Relaxed structures from a DFT study of these cases:
- bis(ethylcyclopentadienyl)ruthenium adsorbed on a full inhibitor layer of diethyl sulfide (bound by Et2S → C2H5S* + C2H5*; 2.5 per nm²) on bare Ru(0001)
- the reaction Ru(EtCp)2 → C14H17Ru* + H* (by C-H scission; Ru(EtCp)2 = bis(ethylcyclopentadienyl)ruthenium) at a full inhibitor layer of diethyl sulfide (bound by Et2S → C2H5S* + C2H5*; 2.5 per nm²) on bare Ru(0001)
- the reaction [C2H5S]* + Ru(EtCp)2 → EtCp* + [C2H5S]Ru(EtCp) (Ru(EtCp)2 = bis(ethylcyclopentadienyl)ruthenium) at a full inhibitor layer of diethyl sulfide (bound by Et2S → C2H5S* + C2H5*; 2.5 per nm²) on bare Ru(0001)
- bis(ethylcyclopentadienyl)ruthenium adsorbed on a full inhibitor layer of diethyl sulfide (bound by Et2S → C2H5S* + C2H5*; 2.5 per nm²), less one molecule per cell, on bare Ru(0001)
- the reaction Ru(EtCp)2 → C14H17Ru* + H* (by C-H scission; Ru(EtCp)2 = bis(ethylcyclopentadienyl)ruthenium) at a full inhibitor layer of diethyl sulfide (bound by Et2S → C2H5S* + C2H5*; 2.5 per nm²), less one molecule per cell, on bare Ru(0001)

They can include metastable forms and reference structures, such as a clean host or a free molecule. Learned potentials proposed many of the starting structures, and made any amorphous part.

A molecule (C9H14RuS), relaxed in r2SCAN+rVV10:
25
C9H14RuS
C 1.754 0.154 -2.229
C 1.511 1.644 -2.353
S 0.748 2.146 -0.771
H 2.187 -0.324 -3.109
H 0.788 -0.387 -2.058
H 2.46 -0.058 -1.395
H 2.442 2.191 -2.513
H 0.836 1.874 -3.18
Ru 0.793 0.023 0.008
C 0.463 0.043 2.073
C -0.734 -0.369 1.392
C -2.061 0.314 1.46
C -2.869 0.242 0.17
C -0.422 -1.604 0.705
C 0.931 -1.948 0.976
C 1.494 -0.921 1.789
H 0.565 0.924 2.688
H -2.636 -0.135 2.28
H -1.896 1.359 1.735
H -3.093 -0.79 -0.105
H -2.314 0.701 -0.649
H -3.819 0.766 0.283
H -1.103 -2.171 0.09
H 1.462 -2.797 0.574
H 2.514 -0.88 2.139

A slab (C26H48Ru101S3), relaxed in r2SCAN+rVV10 with the first 50 atoms held:
178
Lattice="13.485 0 0 -6.7425 11.6784 0 0 0 27.5" pbc="T T F"
Ru 0 1.557 6
Ru 2.697 1.557 6
Ru 5.394 1.557 6
Ru 8.091 1.557 6
Ru 10.788 1.557 6
Ru -1.349 3.893 6
Ru 1.348 3.893 6
Ru 4.045 3.893 6
Ru 6.742 3.893 6
Ru 9.439 3.893 6
Ru -2.697 6.229 6
Ru 0 6.229 6
Ru 2.697 6.229 6
Ru 5.394 6.229 6
Ru 8.091 6.229 6
Ru -4.046 8.564 6
Ru -1.349 8.564 6
Ru 1.348 8.564 6
Ru 4.045 8.564 6
Ru 6.742 8.564 6
Ru -5.394 10.9 6
Ru -2.697 10.9 6
Ru 0 10.9 6
Ru 2.697 10.9 6
Ru 5.394 10.9 6
Ru 1.348 0.779 8.126
Ru 4.045 0.779 8.126
Ru 6.742 0.779 8.126
Ru 9.439 0.779 8.126
Ru 12.136 0.779 8.126
Ru 0 3.114 8.126
Ru 2.697 3.114 8.126
Ru 5.394 3.114 8.126
Ru 8.091 3.114 8.126
Ru 10.788 3.114 8.126
Ru -1.349 5.45 8.126
Ru 1.348 5.45 8.126
Ru 4.045 5.45 8.126
Ru 6.742 5.45 8.126
Ru 9.439 5.45 8.126
Ru -2.697 7.786 8.126
Ru 0 7.786 8.126
Ru 2.697 7.786 8.126
Ru 5.394 7.786 8.126
Ru 8.091 7.786 8.126
Ru -4.046 10.121 8.126
Ru -1.349 10.121 8.126
Ru 1.348 10.121 8.126
Ru 4.045 10.121 8.126
Ru 6.742 10.121 8.126
Ru 0.006 1.546 10.229
Ru 1.338 3.887 10.246
Ru 4.045 3.896 10.241
Ru 6.749 3.905 10.246
Ru 9.445 3.895 10.247
Ru 2.696 6.227 10.248
Ru 5.392 6.228 10.223
Ru 8.083 6.239 10.203
Ru 4.037 8.558 10.227
Ru 6.739 8.555 10.235
Ru -5.386 10.891 10.248
Ru 5.391 10.908 10.24
Ru 2.692 1.545 10.261
Ru 5.399 1.548 10.267
Ru 8.097 1.544 10.258
Ru 10.784 1.554 10.256
Ru -1.347 3.885 10.268
Ru -2.692 6.227 10.264
Ru -0.013 6.237 10.267
Ru -4.044 8.556 10.263
Ru -1.344 8.554 10.262
Ru 1.329 8.562 10.276
Ru -2.703 10.89 10.252
Ru 0.001 10.913 10.262
Ru 2.697 10.921 10.253
Ru 1.375 0.732 12.322
Ru 12.116 0.742 12.323
Ru 4.064 0.762 12.319
Ru 0.008 3.095 12.305
Ru 2.725 3.138 12.297
Ru 5.445 3.144 12.281
Ru 8.114 3.109 12.299
Ru 10.731 3.127 12.309
Ru -1.374 5.431 12.346
Ru 3.977 5.372 12.322
Ru 6.734 5.414 12.308
Ru 9.423 5.4 12.275
Ru 1.326 5.469 12.286
Ru 5.418 7.749 12.305
Ru -0.019 7.779 12.309
Ru 2.648 7.763 12.317
Ru 8.096 7.77 12.333
Ru -4.06 10.128 12.299
Ru -1.342 10.081 12.296
Ru 1.338 10.135 12.321
Ru 4.067 10.102 12.287
Ru 6.765 10.091 12.264
Ru 9.407 0.733 12.386
Ru 6.647 0.759 12.366
Ru -2.732 7.785 12.37
S 0.038 1.464 14.004
S 4.047 8.518 13.982
C 5.475 0.58 14.224
H 4.344 0.816 14.22
H 2.807 3.434 14.199
H 5.88 3.677 14.241
C 3.236 4.504 14.192
C 6.619 4.541 14.241
H -0.518 4.822 14.198
S -4.114 7.24 14.207
H 1.701 10.576 14.31
C 2.374 11.494 14.305
H 1.344 5.655 14.416
H -1.411 10.058 14.499
H 3.36 11.071 14.512
H -3.675 10.151 14.623
H 5.826 1.444 14.802
H 11.518 2.619 14.823
H 8.076 2.954 14.822
H 4.137 4.35 14.79
H -5.424 9.964 14.834
C 7.89 4.022 14.875
C -1.329 4.778 14.94
Ru 9.875 5.072 14.931
C 2.253 5.356 14.981
H 5.279 6.207 14.979
C -1.123 10.98 15.048
C 6.156 5.604 15.164
H -1.522 7.814 15.238
C -2.028 3.578 15.312
H 2.715 6.302 15.267
C -4.458 9.803 15.318
H 7.736 1.1 15.434
H 0.022 7.068 15.427
H -0.094 10.827 15.368
C 8.734 0.673 15.505
H 9.441 1.501 15.597
C -4.259 8.357 15.681
H 5.121 10.679 15.655
C 0.18 1.166 15.831
C 4.083 8.801 15.81
H 6.179 9.282 15.84
H 0.464 0.118 15.914
H 1.881 4.853 15.882
C -1.588 5.789 15.908
C -0.961 7.148 15.905
H -1.762 10.994 15.941
H 2.162 2.006 15.984
C 8.063 4.743 16.111
H 3.108 9.23 16.055
H 12.663 1.298 16.245
C 6.984 5.712 16.232
H 8.381 7.954 16.238
C 5.231 9.719 16.163
H -4.393 10.444 16.204
H 4.169 7.819 16.28
H -3.35 8.195 16.26
H 8.781 0.094 16.439
H 0.85 3.129 16.384
C 1.185 2.095 16.467
C 10.754 3.864 16.509
C -2.48 5.234 16.867
H 8.42 4.279 17.025
H 10.172 3.155 17.079
H 6.352 7.511 17.212
H -0.325 8.744 17.214
H 5.274 9.892 17.242
C -0.808 7.769 17.289
H 1.301 1.857 17.528
C 6.752 6.526 17.468
H -2.847 5.73 17.753
H -1.773 7.918 17.78
H 4.806 5.695 17.945
H -0.202 7.136 17.94
H 7.703 6.699 17.984
C 5.777 5.83 18.426
H 6.145 4.84 18.704
H 5.634 6.411 19.34

A slab (C26H48Ru101S3), relaxed in r2SCAN+rVV10 with the first 50 atoms held:
178
Lattice="13.485 0 0 -6.7425 11.6784 0 0 0 27.5" pbc="T T F"
Ru 0 1.557 6
Ru 2.697 1.557 6
Ru 5.394 1.557 6
Ru 8.091 1.557 6
Ru 10.788 1.557 6
Ru -1.349 3.893 6
Ru 1.348 3.893 6
Ru 4.045 3.893 6
Ru 6.742 3.893 6
Ru 9.439 3.893 6
Ru -2.697 6.229 6
Ru 0 6.229 6
Ru 2.697 6.229 6
Ru 5.394 6.229 6
Ru 8.091 6.229 6
Ru -4.046 8.564 6
Ru -1.349 8.564 6
Ru 1.348 8.564 6
Ru 4.045 8.564 6
Ru 6.742 8.564 6
Ru -5.394 10.9 6
Ru -2.697 10.9 6
Ru 0 10.9 6
Ru 2.697 10.9 6
Ru 5.394 10.9 6
Ru 1.348 0.779 8.126
Ru 4.045 0.779 8.126
Ru 6.742 0.779 8.126
Ru 9.439 0.779 8.126
Ru 12.136 0.779 8.126
Ru 0 3.114 8.126
Ru 2.697 3.114 8.126
Ru 5.394 3.114 8.126
Ru 8.091 3.114 8.126
Ru 10.788 3.114 8.126
Ru -1.349 5.45 8.126
Ru 1.348 5.45 8.126
Ru 4.045 5.45 8.126
Ru 6.742 5.45 8.126
Ru 9.439 5.45 8.126
Ru -2.697 7.786 8.126
Ru 0 7.786 8.126
Ru 2.697 7.786 8.126
Ru 5.394 7.786 8.126
Ru 8.091 7.786 8.126
Ru -4.046 10.121 8.126
Ru -1.349 10.121 8.126
Ru 1.348 10.121 8.126
Ru 4.045 10.121 8.126
Ru 6.742 10.121 8.126
Ru 5.406 1.539 10.228
Ru 8.092 1.538 10.238
Ru 0.007 1.556 10.235
Ru 1.339 3.896 10.238
Ru 4.051 3.908 10.237
Ru 6.739 3.903 10.241
Ru 9.447 3.901 10.247
Ru -2.702 6.234 10.246
Ru 2.7 6.225 10.238
Ru -1.349 8.574 10.236
Ru 4.04 8.563 10.243
Ru -2.698 10.9 10.247
Ru 0.007 10.904 10.241
Ru 2.696 10.91 10.248
Ru 5.392 10.91 10.249
Ru 2.692 1.542 10.268
Ru 10.777 1.557 10.256
Ru -1.357 3.909 10.268
Ru -0.009 6.221 10.256
Ru 5.388 6.24 10.254
Ru 8.097 6.216 10.268
Ru -4.052 8.567 10.252
Ru 1.343 8.564 10.262
Ru 6.728 8.561 10.263
Ru -5.381 10.898 10.27
Ru 4.07 0.747 12.307
Ru 1.374 0.766 12.343
Ru 12.119 0.778 12.313
Ru 5.403 3.075 12.257
Ru 8.114 3.127 12.27
Ru 10.791 3.119 12.284
Ru 0 3.157 12.321
Ru 2.724 3.152 12.28
Ru -1.38 5.449 12.324
Ru 3.998 5.375 12.336
Ru 1.331 5.463 12.279
Ru 6.74 5.461 12.314
Ru -2.672 7.769 12.281
Ru -0.007 7.806 12.301
Ru 2.674 7.782 12.308
Ru 5.394 7.766 12.332
Ru 8.064 7.794 12.325
Ru -1.32 10.105 12.28
Ru 1.296 10.144 12.284
Ru 4.035 10.113 12.312
Ru 6.74 10.113 12.28
Ru 6.71 0.787 12.364
Ru 9.44 0.772 12.382
Ru -4.021 10.096 12.374
Ru 9.468 5.436 12.477
C 5.526 1.518 14.04
S 0.007 1.616 14.005
H 5.293 2.639 14.126
H 8.097 3.307 14.138
C 8.156 4.458 14.073
S 3.856 8.612 14.104
H 4.482 1.057 14.194
H 2.913 3.396 14.172
C 3.336 4.469 14.208
S -4.305 8.594 14.179
H 1.478 5.638 14.433
H 0.186 7.601 14.416
C 9.647 0.535 14.52
H 5.961 4.827 14.499
C 6.989 5.15 14.625
H 3.681 11.45 14.609
H 4.228 4.28 14.818
Ru -2.857 6.855 14.814
H -6.14 10.877 14.821
H 8.712 0.075 14.859
H -0.485 5.005 14.92
C 9.313 4.956 14.853
H 10.846 2.28 15.023
C 2.344 5.278 15.022
H 6.421 9.385 15.025
H 10.097 4.249 15.076
C -0.621 7.246 15.071
H -0.684 9.928 15.142
H 6.614 0.222 15.401
C 6.249 1.245 15.363
C 10.009 1.696 15.428
C -0.907 5.882 15.392
H 2.828 6.18 15.399
H 2.137 9.683 15.351
H 7.111 1.903 15.465
C 7.171 10.03 15.491
H 9.177 2.382 15.589
C 7.375 5.988 15.659
C 2.917 8.99 15.672
C -5.03 9.289 15.739
C 8.791 5.879 15.846
C 0.14 1.759 15.854
H 2.196 2.423 15.936
H 1.918 4.721 15.868
H 2.006 0.675 15.956
C -1.351 8.099 15.95
H 2.446 8.053 15.973
H -0.283 2.734 16.104
C -1.177 9.574 16.056
H -4.253 9.94 16.147
H -2.143 10.085 16.1
H 5.589 1.411 16.225
H 6.251 7.718 16.173
H -0.511 0.982 16.257
C 1.575 1.611 16.316
H 10.318 1.341 16.424
H 5.423 6.213 16.417
H 8.337 8.431 16.399
H 6.758 10.411 16.43
H 4.276 10.483 16.434
C -1.824 5.898 16.476
C 6.399 6.696 16.538
H 9.186 5.97 16.848
C -2.104 7.262 16.825
C 3.783 9.57 16.768
H -2.242 5.022 16.953
H 4.549 8.861 17.088
H 0.62 9.41 17.265
C -0.348 9.913 17.299
H 1.624 1.625 17.408
H -0.172 10.986 17.381
H -2.731 7.601 17.637
H 3.166 9.819 17.636
C 6.782 6.729 18.015
H 7.716 7.272 18.18
H -0.861 9.584 18.205
H 6.913 5.719 18.408
H 6.009 7.225 18.606

A slab (C12H30Ru100S3), relaxed in r2SCAN+rVV10 with the first 50 atoms held:
145
Lattice="13.485 0 0 -6.7425 11.6784 0 0 0 25" pbc="T T F"
Ru 0 1.557 6
Ru 2.697 1.557 6
Ru 5.394 1.557 6
Ru 8.091 1.557 6
Ru 10.788 1.557 6
Ru -1.349 3.893 6
Ru 1.348 3.893 6
Ru 4.045 3.893 6
Ru 6.742 3.893 6
Ru 9.439 3.893 6
Ru -2.697 6.229 6
Ru 0 6.229 6
Ru 2.697 6.229 6
Ru 5.394 6.229 6
Ru 8.091 6.229 6
Ru -4.046 8.564 6
Ru -1.349 8.564 6
Ru 1.348 8.564 6
Ru 4.045 8.564 6
Ru 6.742 8.564 6
Ru -5.394 10.9 6
Ru -2.697 10.9 6
Ru 0 10.9 6
Ru 2.697 10.9 6
Ru 5.394 10.9 6
Ru 1.348 0.779 8.126
Ru 4.045 0.779 8.126
Ru 6.742 0.779 8.126
Ru 9.439 0.779 8.126
Ru 12.136 0.779 8.126
Ru 0 3.114 8.126
Ru 2.697 3.114 8.126
Ru 5.394 3.114 8.126
Ru 8.091 3.114 8.126
Ru 10.788 3.114 8.126
Ru -1.349 5.45 8.126
Ru 1.348 5.45 8.126
Ru 4.045 5.45 8.126
Ru 6.742 5.45 8.126
Ru 9.439 5.45 8.126
Ru -2.697 7.786 8.126
Ru 0 7.786 8.126
Ru 2.697 7.786 8.126
Ru 5.394 7.786 8.126
Ru 8.091 7.786 8.126
Ru -4.046 10.121 8.126
Ru -1.349 10.121 8.126
Ru 1.348 10.121 8.126
Ru 4.045 10.121 8.126
Ru 6.742 10.121 8.126
Ru 5.407 1.546 10.235
Ru 8.089 1.549 10.236
Ru 0.004 1.559 10.237
Ru -0.009 6.232 10.25
Ru 2.707 6.226 10.25
Ru 5.397 6.235 10.239
Ru 8.089 6.23 10.249
Ru -4.048 8.563 10.234
Ru 4.045 8.56 10.238
Ru 0.008 10.908 10.244
Ru 2.694 10.906 10.236
Ru 5.387 10.907 10.241
Ru 2.696 1.55 10.266
Ru 10.775 1.555 10.25
Ru -1.349 3.901 10.267
Ru 1.34 3.891 10.252
Ru 4.056 3.908 10.257
Ru 6.744 3.902 10.269
Ru 9.437 3.894 10.25
Ru -2.692 6.229 10.257
Ru -1.347 8.557 10.261
Ru 1.341 8.561 10.255
Ru 6.738 8.553 10.276
Ru -5.383 10.901 10.26
Ru -2.701 10.897 10.251
Ru 1.376 0.758 12.338
Ru 4.07 0.757 12.311
Ru 12.117 0.766 12.307
Ru -0.008 3.149 12.332
Ru 5.436 3.099 12.303
Ru 8.102 3.144 12.285
Ru 2.725 3.157 12.295
Ru 10.765 3.152 12.293
Ru 6.761 5.448 12.297
Ru 9.426 5.408 12.295
Ru -1.355 5.459 12.309
Ru 1.319 5.475 12.3
Ru 8.058 7.748 12.35
Ru -0.003 7.806 12.306
Ru 2.664 7.788 12.317
Ru -1.3 10.108 12.285
Ru 1.301 10.14 12.284
Ru 4.04 10.133 12.307
Ru 6.737 10.117 12.274
Ru -4.041 10.157 12.342
Ru 6.708 0.785 12.373
Ru 9.438 0.791 12.364
Ru 4.005 5.385 12.357
Ru -2.637 7.751 12.352
Ru 5.404 7.754 12.354
C 5.479 1.458 14.048
S -0.003 1.555 14.001
S -4.042 8.563 13.975
S 3.919 8.63 14.048
H 4.389 1.076 14.161
H 5.346 2.586 14.202
H 2.953 3.408 14.222
C 3.227 4.522 14.201
H 1.167 5.382 14.393
C 9.645 0.889 14.497
H 10.532 0.298 14.748
H 10.606 2.851 14.678
H 4.158 4.509 14.782
H 8.778 0.358 14.902
H 8.863 2.889 14.928
C 2.129 5.263 14.95
C 9.758 2.277 15.1
H 2.452 6.268 15.215
C 6.127 0.996 15.361
H -0.476 11.592 15.355
H 7.101 1.465 15.49
H 2.504 9.827 15.518
H -5.838 10.189 15.551
H 7.083 8.528 15.711
C 3.277 9.086 15.73
H 2.09 0.616 15.848
C 0.119 1.495 15.846
C -4.264 8.739 15.794
H 1.82 4.732 15.862
H 2.089 2.373 15.998
H 13.058 0.598 16.144
H 2.807 8.189 16.135
C 7.824 9.244 16.072
H -3.481 9.426 16.12
H 4.919 10.422 16.125
H 5.504 1.263 16.224
H 9.932 2.248 16.188
H -0.421 2.373 16.204
H -4.079 7.749 16.215
C 1.565 1.463 16.295
C 4.368 9.624 16.626
H 5.073 8.842 16.904
H 7.677 9.4 17.145
H 1.618 1.377 17.384
H 3.93 10.033 17.541

A slab (C12H30Ru100S3), relaxed in r2SCAN+rVV10 with the first 50 atoms held:
145
Lattice="13.485 0 0 -6.7425 11.6784 0 0 0 25" pbc="T T F"
Ru 0 1.557 6
Ru 2.697 1.557 6
Ru 5.394 1.557 6
Ru 8.091 1.557 6
Ru 10.788 1.557 6
Ru -1.349 3.893 6
Ru 1.348 3.893 6
Ru 4.045 3.893 6
Ru 6.742 3.893 6
Ru 9.439 3.893 6
Ru -2.697 6.229 6
Ru 0 6.229 6
Ru 2.697 6.229 6
Ru 5.394 6.229 6
Ru 8.091 6.229 6
Ru -4.046 8.564 6
Ru -1.349 8.564 6
Ru 1.348 8.564 6
Ru 4.045 8.564 6
Ru 6.742 8.564 6
Ru -5.394 10.9 6
Ru -2.697 10.9 6
Ru 0 10.9 6
Ru 2.697 10.9 6
Ru 5.394 10.9 6
Ru 1.348 0.779 8.126
Ru 4.045 0.779 8.126
Ru 6.742 0.779 8.126
Ru 9.439 0.779 8.126
Ru 12.136 0.779 8.126
Ru 0 3.114 8.126
Ru 2.697 3.114 8.126
Ru 5.394 3.114 8.126
Ru 8.091 3.114 8.126
Ru 10.788 3.114 8.126
Ru -1.349 5.45 8.126
Ru 1.348 5.45 8.126
Ru 4.045 5.45 8.126
Ru 6.742 5.45 8.126
Ru 9.439 5.45 8.126
Ru -2.697 7.786 8.126
Ru 0 7.786 8.126
Ru 2.697 7.786 8.126
Ru 5.394 7.786 8.126
Ru 8.091 7.786 8.126
Ru -4.046 10.121 8.126
Ru -1.349 10.121 8.126
Ru 1.348 10.121 8.126
Ru 4.045 10.121 8.126
Ru 6.742 10.121 8.126
Ru 10.786 1.549 10.247
Ru 0.007 1.553 10.237
Ru 8.098 1.551 10.231
Ru 4.056 3.881 10.241
Ru 9.44 3.881 10.238
Ru -0.01 6.237 10.222
Ru 8.094 6.223 10.242
Ru 4.047 8.555 10.234
Ru 6.736 8.56 10.247
Ru -2.702 10.89 10.249
Ru 2.693 10.906 10.236
Ru 2.696 1.548 10.28
Ru 5.406 1.548 10.255
Ru -1.35 3.905 10.265
Ru 1.342 3.903 10.26
Ru 6.754 3.89 10.268
Ru -2.692 6.229 10.253
Ru 2.682 6.231 10.252
Ru 5.41 6.231 10.259
Ru -4.041 8.57 10.255
Ru -1.336 8.562 10.255
Ru 1.341 8.553 10.255
Ru -5.38 10.898 10.254
Ru 0.008 10.915 10.253
Ru 5.39 10.907 10.252
Ru 4.084 0.764 12.333
Ru 12.119 0.764 12.318
Ru 2.718 3.138 12.296
Ru 5.436 3.143 12.282
Ru 8.069 3.122 12.297
Ru 10.774 3.139 12.279
Ru -0.019 3.155 12.337
Ru -1.292 5.445 12.303
Ru 4.055 5.419 12.295
Ru 6.733 5.424 12.306
Ru 9.453 5.418 12.333
Ru -2.674 7.781 12.345
Ru 0.022 7.761 12.3
Ru 2.651 7.784 12.337
Ru 5.434 7.765 12.339
Ru 8.099 7.799 12.349
Ru -4.067 10.146 12.303
Ru -1.323 10.083 12.296
Ru 1.325 10.12 12.279
Ru 4.04 10.148 12.312
Ru 6.785 10.104 12.278
Ru 1.381 0.736 12.359
Ru 6.678 0.763 12.357
Ru 9.422 0.793 12.355
Ru 1.407 5.416 12.365
S -0.01 1.56 14.005
S -4.025 6.971 14.029
S 4.044 8.576 13.987
C 2.577 4.757 14.072
C 5.557 0.561 14.22
H 2.754 3.635 14.222
H 3.632 5.169 14.228
H 4.446 0.847 14.262
C 9.41 0.952 14.492
H -1.451 10.043 14.463
H 8.431 2.906 14.697
H 10.337 0.471 14.816
H 5.995 1.398 14.78
H 10.197 2.976 14.751
H 8.576 0.346 14.862
C 9.33 2.363 15.045
C -1.044 10.933 14.994
H 0.002 10.71 15.213
H 0.797 4.751 15.312
C 1.788 5.208 15.309
H 1.652 6.291 15.294
H 6.032 9.771 15.688
H 2.119 0.599 15.785
C 0.146 1.46 15.845
C 4.216 8.614 15.826
C 9.354 7.025 15.869
H 7.43 7.973 15.93
H -4.705 9.106 15.924
H -1.603 10.957 15.94
H 2.111 2.352 15.986
H 4.585 10.721 16.036
H 13.102 0.549 16.126
H 9.288 2.382 16.145
H 4.639 7.644 16.093
H -0.396 2.324 16.234
H 2.307 4.933 16.236
H 8.988 6.04 16.165
H -3.104 7.148 16.216
H 3.202 8.688 16.222
C 5.091 9.777 16.242
C 1.599 1.43 16.267
C 8.438 8.143 16.31
H 5.314 9.724 17.311
H 1.672 1.313 17.351
H 8.401 8.195 17.402

A slab (C26H48Ru101S3), relaxed in r2SCAN+rVV10 with the first 50 atoms held:
178
Lattice="13.485 0 0 -6.7425 11.6784 0 0 0 27.5" pbc="T T F"
Ru 0 1.557 6
Ru 2.697 1.557 6
Ru 5.394 1.557 6
Ru 8.091 1.557 6
Ru 10.788 1.557 6
Ru -1.349 3.893 6
Ru 1.348 3.893 6
Ru 4.045 3.893 6
Ru 6.742 3.893 6
Ru 9.439 3.893 6
Ru -2.697 6.229 6
Ru 0 6.229 6
Ru 2.697 6.229 6
Ru 5.394 6.229 6
Ru 8.091 6.229 6
Ru -4.046 8.564 6
Ru -1.349 8.564 6
Ru 1.348 8.564 6
Ru 4.045 8.564 6
Ru 6.742 8.564 6
Ru -5.394 10.9 6
Ru -2.697 10.9 6
Ru 0 10.9 6
Ru 2.697 10.9 6
Ru 5.394 10.9 6
Ru 1.348 0.779 8.126
Ru 4.045 0.779 8.126
Ru 6.742 0.779 8.126
Ru 9.439 0.779 8.126
Ru 12.136 0.779 8.126
Ru 0 3.114 8.126
Ru 2.697 3.114 8.126
Ru 5.394 3.114 8.126
Ru 8.091 3.114 8.126
Ru 10.788 3.114 8.126
Ru -1.349 5.45 8.126
Ru 1.348 5.45 8.126
Ru 4.045 5.45 8.126
Ru 6.742 5.45 8.126
Ru 9.439 5.45 8.126
Ru -2.697 7.786 8.126
Ru 0 7.786 8.126
Ru 2.697 7.786 8.126
Ru 5.394 7.786 8.126
Ru 8.091 7.786 8.126
Ru -4.046 10.121 8.126
Ru -1.349 10.121 8.126
Ru 1.348 10.121 8.126
Ru 4.045 10.121 8.126
Ru 6.742 10.121 8.126
Ru 0.006 1.55 10.231
Ru 8.098 1.548 10.238
Ru 4.042 3.906 10.218
Ru 6.75 3.896 10.246
Ru -2.709 6.22 10.248
Ru -0.011 6.229 10.243
Ru 2.69 6.222 10.241
Ru 5.393 6.224 10.247
Ru 8.076 6.235 10.234
Ru -1.335 8.561 10.242
Ru 4.043 8.559 10.229
Ru -5.384 10.892 10.244
Ru -2.698 10.887 10.239
Ru 5.392 10.905 10.236
Ru 2.692 1.547 10.251
Ru 5.41 1.546 10.25
Ru 10.785 1.555 10.252
Ru -1.342 3.902 10.267
Ru 1.334 3.895 10.25
Ru 9.437 3.894 10.254
Ru -4.045 8.553 10.263
Ru 1.343 8.568 10.277
Ru 6.741 8.551 10.255
Ru 0.005 10.915 10.256
Ru 2.697 10.921 10.253
Ru 1.381 0.73 12.315
Ru 12.101 0.73 12.308
Ru 4.075 0.76 12.296
Ru 2.745 3.124 12.315
Ru 5.398 3.146 12.264
Ru 8.092 3.081 12.281
Ru 10.734 3.115 12.297
Ru 4.037 5.368 12.333
Ru 6.804 5.449 12.348
Ru 9.405 5.391 12.316
Ru 1.332 5.507 12.308
Ru 2.652 7.735 12.327
Ru -2.697 7.805 12.325
Ru -0.006 7.773 12.307
Ru 5.41 7.757 12.316
Ru -4.05 10.13 12.289
Ru -1.336 10.093 12.282
Ru 1.339 10.136 12.311
Ru 4.057 10.109 12.292
Ru 6.772 10.101 12.266
Ru 6.66 0.778 12.362
Ru 9.396 0.752 12.375
Ru -0.014 3.072 12.367
Ru -1.338 5.414 12.404
Ru 8.122 7.82 12.374
H 1.308 3.937 13.254
S 0.007 1.376 14.002
S 4.009 8.543 13.986
C 3.953 4.004 14.07
C 5.484 0.644 14.21
H 4.346 0.843 14.192
H 3.176 3.151 14.16
S -3.927 7.618 14.25
H 4.89 3.42 14.292
C 2.387 11.638 14.343
C -1.146 4.931 14.376
H 1.696 10.748 14.38
H 11.403 2.847 14.496
C 7.045 5.329 14.507
H -1.338 10.141 14.531
H 6.219 4.618 14.57
H -0.598 7.804 14.572
H -4.027 10.702 14.624
H 3.366 11.214 14.583
H 5.813 1.531 14.764
Ru -3.188 5.544 14.886
H 8.368 3.603 14.998
C -1.873 3.811 14.956
H 0.832 6.897 15.002
C 8.262 4.68 15.089
C -1.082 11.077 15.067
H 2.67 5.323 15.205
H 5.98 7.174 15.226
H 7.801 1.449 15.252
C 3.658 4.867 15.303
H -5.476 9.959 15.3
C 8.746 0.94 15.444
H 4.389 5.668 15.402
C 6.783 6.472 15.399
C -0.171 7.154 15.368
H -0.049 10.97 15.392
H 9.515 1.713 15.525
C -0.973 5.899 15.454
C -4.409 10.117 15.476
C -3.684 8.809 15.635
H -2.605 8.938 15.701
C 0.139 1.403 15.846
C 3.909 8.824 15.812
H 4.971 10.702 15.799
H 2.186 2.072 15.912
H 0.991 3.381 15.93
H 2.926 9.27 15.976
H 6.003 9.29 16.012
H -1.719 11.096 15.961
H 0.356 0.372 16.131
H -0.851 1.675 16.213
H 3.682 4.275 16.227
C 1.208 2.374 16.294
C -2.25 4.155 16.277
C 8.588 5.386 16.296
H 3.934 7.836 16.275
C 5.037 9.721 16.275
H 8.672 0.445 16.424
H -4.28 10.736 16.371
C 7.632 6.48 16.457
H -4.017 8.256 16.511
H 0.522 8.853 16.502
C -1.673 5.434 16.592
C -0.057 7.942 16.664
H 10.665 3.533 16.953
H -1.035 8.235 17.052
H 9 4.917 17.182
H 1.258 2.403 17.386
H 0.446 7.354 17.435
H 7.427 8.389 17.429
H 4.999 9.853 17.36
H -1.748 5.937 17.545
C 7.548 7.332 17.689
H 5.436 7.022 18.068
H 8.487 7.257 18.249
C 6.386 6.914 18.595
H 6.48 5.866 18.886
H 6.348 7.521 19.503
